Relaxed surfaces of Mn2Ni2Sn3 (Pnma)

Miller indices refer to the conventional cell with roughly a = 7.3 Å, b = 5.3 Å, c = 12.6 Å. A slab's termination, or an adsorbate's site, needn't be the most stable one. Unless it was free, the lattice is the bulk crystal's, which may come from another functional.

A (001) slab (8 Mn, 8 Ni and 12 Sn atoms, net moment 0.3 μB), relaxed in RPBE with the first 14 atoms held:
28
Lattice="5.3647 0 0 0 7.2894 0 0 0 24.9456" pbc="T T F"
Sn 1.341 6.156 5.826
Mn 4.024 6.207 5.861
Sn 4.024 1.715 6.086
Ni 2.754 3.995 6.2
Ni 5.293 3.995 6.2
Sn 1.341 2.551 7.789
Mn 2.691 0.038 8.005
Mn 5.356 0.038 8.005
Sn 4.024 4.782 8.361
Sn 1.341 5.706 9.82
Mn 1.341 1.107 10.072
Ni 0.041 3.414 10.182
Ni 2.641 3.414 10.182
Sn 4.024 1.11 10.275
Ni 0.069 7.031 12.119
Ni 2.613 7.031 12.119
Sn 4.024 4.69 12.236
Mn 1.341 4.718 12.29
Sn 1.341 2.074 12.538
Sn 4.024 1.076 13.944
Mn 0.011 3.57 14.48
Mn 2.672 3.57 14.48
Sn 1.341 6.14 14.555
Ni 2.748 0.352 16.115
Ni 5.299 0.352 16.115
Sn 4.024 5.374 16.264
Mn 4.024 2.537 16.489
Sn 1.341 2.447 16.706

A (001) slab with H added as an adsorbate (1 H, 16 Mn, 16 Ni and 24 Sn atoms, net moment 0.1 μB), relaxed in RPBE with the first 28 atoms held:
57
Lattice="5.3647 7.2894 0 -5.3647 7.2894 0 0 0 24.9456" pbc="T T F"
Sn 1.341 2.488 5.757
Sn 1.341 9.777 5.757
Mn -1.341 2.574 5.958
Mn -1.341 9.863 5.958
Sn -1.341 5.403 6.172
Sn -1.341 12.693 6.172
Ni -0.063 0.38 6.311
Ni -2.619 7.669 6.311
Ni -0.063 7.669 6.311
Ni 2.746 7.669 6.311
Sn -4.024 6.175 7.885
Sn 1.341 6.175 7.885
Mn 0.01 3.615 7.981
Mn -2.692 10.904 7.981
Mn 0.01 10.904 7.981
Mn 2.673 10.904 7.981
Sn -1.341 8.41 8.476
Sn 4.024 8.41 8.476
Sn 1.341 2.088 9.912
Sn 1.341 9.377 9.912
Mn 1.341 4.749 10.17
Mn 1.341 12.039 10.17
Sn -1.341 4.711 10.264
Ni -2.736 7.061 10.275
Ni 0.054 7.061 10.275
Ni 2.628 7.061 10.275
Sn -1.341 12 10.264
Ni 0.054 14.351 10.275
Ni 0.054 3.395 12.214
Sn -1.341 8.388 12.228
Sn 4.024 8.386 12.226
Ni -2.741 10.686 12.208
Ni 0.059 10.686 12.208
Ni 2.628 10.685 12.214
Mn -4.024 8.377 12.394
Mn 1.342 8.377 12.394
Sn -4.011 5.693 12.625
Sn 1.328 5.693 12.625
Sn -1.341 4.744 14.079
Sn -1.341 12.013 14.059
Mn 2.697 7.251 14.424
Mn -0.015 14.54 14.424
Mn -2.674 7.301 14.456
Mn -0.009 7.301 14.456
Sn 1.306 2.503 14.678
Sn 1.377 9.792 14.678
Ni 2.751 3.943 16.238
Ni -0.069 11.232 16.238
Ni -2.6 3.932 16.316
Ni -0.083 3.932 16.316
Sn 4.024 8.883 16.332
Sn -1.341 8.967 16.374
Sn -4.023 6.115 16.571
Sn 1.341 6.115 16.571
Mn 4.024 6.129 16.57
Mn -1.341 6.216 16.573
H -1.341 4.489 17.291

A (001) slab with H added as an adsorbate (1 H, 16 Mn, 16 Ni and 24 Sn atoms, net moment 1.3 μB), relaxed in RPBE with the first 28 atoms held:
57
Lattice="5.3647 7.2894 0 -5.3647 7.2894 0 0 0 24.9456" pbc="T T F"
Sn -4.024 6.156 5.826
Sn 1.341 6.156 5.826
Mn -1.341 6.207 5.861
Mn 4.024 6.207 5.861
Sn -1.341 9.005 6.086
Sn 4.024 9.005 6.086
Ni -2.611 3.995 6.2
Ni -0.072 3.995 6.2
Ni 2.754 3.995 6.2
Ni -0.072 11.284 6.2
Sn 1.341 2.551 7.789
Sn 1.341 9.841 7.789
Mn -0.008 0.038 8.005
Mn -2.674 7.328 8.005
Mn -0.008 7.328 8.005
Mn 2.691 7.328 8.005
Sn -1.341 4.782 8.361
Sn -1.341 12.072 8.361
Sn -4.024 5.706 9.82
Sn 1.341 5.706 9.82
Mn -4.024 8.397 10.072
Mn 1.341 8.397 10.072
Ni 0.041 3.414 10.182
Ni -2.724 10.704 10.182
Ni 0.041 10.704 10.182
Ni 2.641 10.704 10.182
Sn -1.341 8.399 10.275
Sn 4.024 8.399 10.275
Ni -2.745 7.037 12.128
Ni 0.063 7.037 12.128
Ni 2.611 7.036 12.125
Ni 0.071 14.325 12.125
Sn -1.341 4.689 12.231
Sn -1.341 11.988 12.233
Mn 1.336 4.729 12.291
Mn 1.346 12.019 12.291
Sn 1.356 2.078 12.536
Sn 1.327 9.367 12.536
Sn 4.024 8.364 13.942
Sn -1.341 8.368 13.969
Mn 0.004 3.551 14.438
Mn 2.678 10.84 14.438
Mn -2.693 10.887 14.459
Mn 0.01 10.887 14.459
Sn -3.985 6.136 14.57
Sn 1.302 6.136 14.57
Ni -0.057 0.329 16.123
Ni 2.739 7.619 16.123
Sn -1.341 5.277 16.216
Ni -2.607 7.596 16.217
Ni -0.075 7.596 16.217
Sn -1.341 12.657 16.247
Mn -1.341 2.492 16.47
Mn -1.341 9.868 16.46
Sn 1.34 2.454 16.628
Sn 1.343 9.743 16.628
H -1.342 8.118 17.185

A (001) slab with S added as an adsorbate (16 Mn, 16 Ni, 1 S and 24 Sn atoms, net moment 0.8 μB), relaxed in RPBE with the first 28 atoms held:
57
Lattice="5.3647 7.2894 0 -5.3647 7.2894 0 0 0 24.9456" pbc="T T F"
Sn 1.341 2.488 5.757
Sn 1.341 9.777 5.757
Mn -1.341 2.574 5.958
Mn -1.341 9.863 5.958
Sn -1.341 5.403 6.172
Sn -1.341 12.693 6.172
Ni -0.063 0.38 6.311
Ni -2.619 7.669 6.311
Ni -0.063 7.669 6.311
Ni 2.746 7.669 6.311
Sn -4.024 6.175 7.885
Sn 1.341 6.175 7.885
Mn 0.01 3.615 7.981
Mn -2.692 10.904 7.981
Mn 0.01 10.904 7.981
Mn 2.673 10.904 7.981
Sn -1.341 8.41 8.476
Sn 4.024 8.41 8.476
Sn 1.341 2.088 9.912
Sn 1.341 9.377 9.912
Mn 1.341 4.749 10.17
Mn 1.341 12.039 10.17
Sn -1.341 4.711 10.264
Ni -2.736 7.061 10.275
Ni 0.054 7.061 10.275
Ni 2.628 7.061 10.275
Sn -1.341 12 10.264
Ni 0.054 14.351 10.275
Ni 0.069 3.399 12.201
Sn -1.341 8.392 12.202
Sn 4.024 8.393 12.232
Ni -2.716 10.698 12.229
Ni 0.034 10.698 12.229
Ni 2.613 10.689 12.201
Mn -4.023 8.381 12.39
Mn 1.341 8.381 12.39
Sn -4.055 5.697 12.62
Sn 1.373 5.697 12.62
Sn -1.341 4.718 14.049
Sn -1.341 12.025 14.183
Mn -2.661 7.242 14.386
Mn -0.021 7.242 14.386
Mn -0.009 0.021 14.466
Mn 2.692 7.311 14.466
Sn 1.403 2.522 14.658
Sn 1.279 9.812 14.658
Ni -2.616 3.931 16.237
Ni -0.066 3.931 16.237
Sn -1.341 8.815 16.341
Ni 2.728 3.861 16.407
Sn 4.024 8.975 16.378
Ni -0.045 11.15 16.407
Sn -4.009 6.123 16.55
Mn -1.341 6.101 16.565
Sn 1.327 6.123 16.55
Mn 4.024 6.25 16.734
S -1.341 11.744 18.119

A (001) slab with S added as an adsorbate (16 Mn, 16 Ni, 1 S and 24 Sn atoms, net moment 0.8 μB), relaxed in RPBE with the first 28 atoms held:
57
Lattice="5.3647 7.2894 0 -5.3647 7.2894 0 0 0 24.9456" pbc="T T F"
Sn -4.024 6.156 5.826
Sn 1.341 6.156 5.826
Mn -1.341 6.207 5.861
Mn 4.024 6.207 5.861
Sn -1.341 9.005 6.086
Sn 4.024 9.005 6.086
Ni -2.611 3.995 6.2
Ni -0.072 3.995 6.2
Ni 2.754 3.995 6.2
Ni -0.072 11.284 6.2
Sn 1.341 2.551 7.789
Sn 1.341 9.841 7.789
Mn -0.008 0.038 8.005
Mn -2.674 7.328 8.005
Mn -0.008 7.328 8.005
Mn 2.691 7.328 8.005
Sn -1.341 4.782 8.361
Sn -1.341 12.072 8.361
Sn -4.024 5.706 9.82
Sn 1.341 5.706 9.82
Mn -4.024 8.397 10.072
Mn 1.341 8.397 10.072
Ni 0.041 3.414 10.182
Ni -2.724 10.704 10.182
Ni 0.041 10.704 10.182
Ni 2.641 10.704 10.182
Sn -1.341 8.399 10.275
Sn 4.024 8.399 10.275
Ni 2.598 7.041 12.116
Ni -2.727 7.05 12.144
Ni 0.045 7.05 12.144
Ni 0.084 14.33 12.116
Sn -1.341 4.696 12.216
Sn -1.341 12.005 12.215
Mn 1.333 4.729 12.288
Mn 1.349 12.019 12.288
Sn 1.372 2.079 12.537
Sn 1.311 9.369 12.537
Sn 4.024 8.36 13.928
Sn -1.341 8.362 14.057
Mn -0.005 3.551 14.416
Mn 2.687 10.84 14.416
Mn -2.683 10.916 14.439
Mn 0.001 10.916 14.439
Sn -3.957 6.156 14.55
Sn 1.275 6.156 14.55
Ni -0.056 0.325 16.113
Ni 2.738 7.614 16.113
Sn -1.341 5.225 16.233
Sn -1.341 12.663 16.231
Ni -2.637 7.528 16.3
Ni -0.046 7.528 16.3
Mn -1.341 2.477 16.449
Sn 1.338 2.468 16.602
Sn 1.345 9.757 16.602
Mn -1.341 9.905 16.582
S -1.341 8.163 18.005

A (001) slab (16 Mn, 16 Ni and 24 Sn atoms, net moment 0.7 μB), relaxed in RPBE with the first 28 atoms held:
56
Lattice="5.3647 7.2894 0 -5.3647 7.2894 0 0 0 24.9456" pbc="T T F"
Sn 1.341 2.488 5.757
Sn 1.341 9.777 5.757
Mn -1.341 2.574 5.958
Mn -1.341 9.863 5.958
Sn -1.341 5.403 6.172
Sn -1.341 12.693 6.172
Ni -0.063 0.38 6.311
Ni -2.619 7.669 6.311
Ni -0.063 7.669 6.311
Ni 2.746 7.669 6.311
Sn -4.024 6.175 7.885
Sn 1.341 6.175 7.885
Mn 0.01 3.615 7.981
Mn -2.692 10.904 7.981
Mn 0.01 10.904 7.981
Mn 2.673 10.904 7.981
Sn -1.341 8.41 8.476
Sn 4.024 8.41 8.476
Sn 1.341 2.088 9.912
Sn 1.341 9.377 9.912
Mn 1.341 4.749 10.17
Mn 1.341 12.039 10.17
Sn -1.341 4.711 10.264
Ni -2.736 7.061 10.275
Ni 0.054 7.061 10.275
Ni 2.628 7.061 10.275
Sn -1.341 12 10.264
Ni 0.054 14.351 10.275
Ni 0.055 3.399 12.208
Sn -1.341 8.387 12.23
Sn 4.024 8.386 12.232
Ni -2.738 10.688 12.201
Ni 0.056 10.688 12.201
Ni 2.627 10.689 12.208
Mn -4.024 8.369 12.39
Mn 1.341 8.369 12.39
Sn -4.025 5.695 12.631
Sn 1.342 5.695 12.631
Sn -1.341 4.744 14.062
Sn -1.341 12.027 14.062
Mn -2.674 7.283 14.458
Mn -0.008 7.283 14.458
Mn 2.691 7.285 14.458
Mn 5.356 7.285 14.458
Sn 1.341 2.522 14.647
Sn 1.341 9.812 14.647
Ni -2.606 3.962 16.228
Ni -0.076 3.962 16.228
Ni 2.758 3.961 16.229
Ni -0.075 11.251 16.229
Sn -1.341 8.968 16.348
Sn 4.024 8.967 16.355
Sn -4.024 6.115 16.624
Sn 1.342 6.115 16.624
Mn -1.341 6.165 16.592
Mn 4.024 6.165 16.591
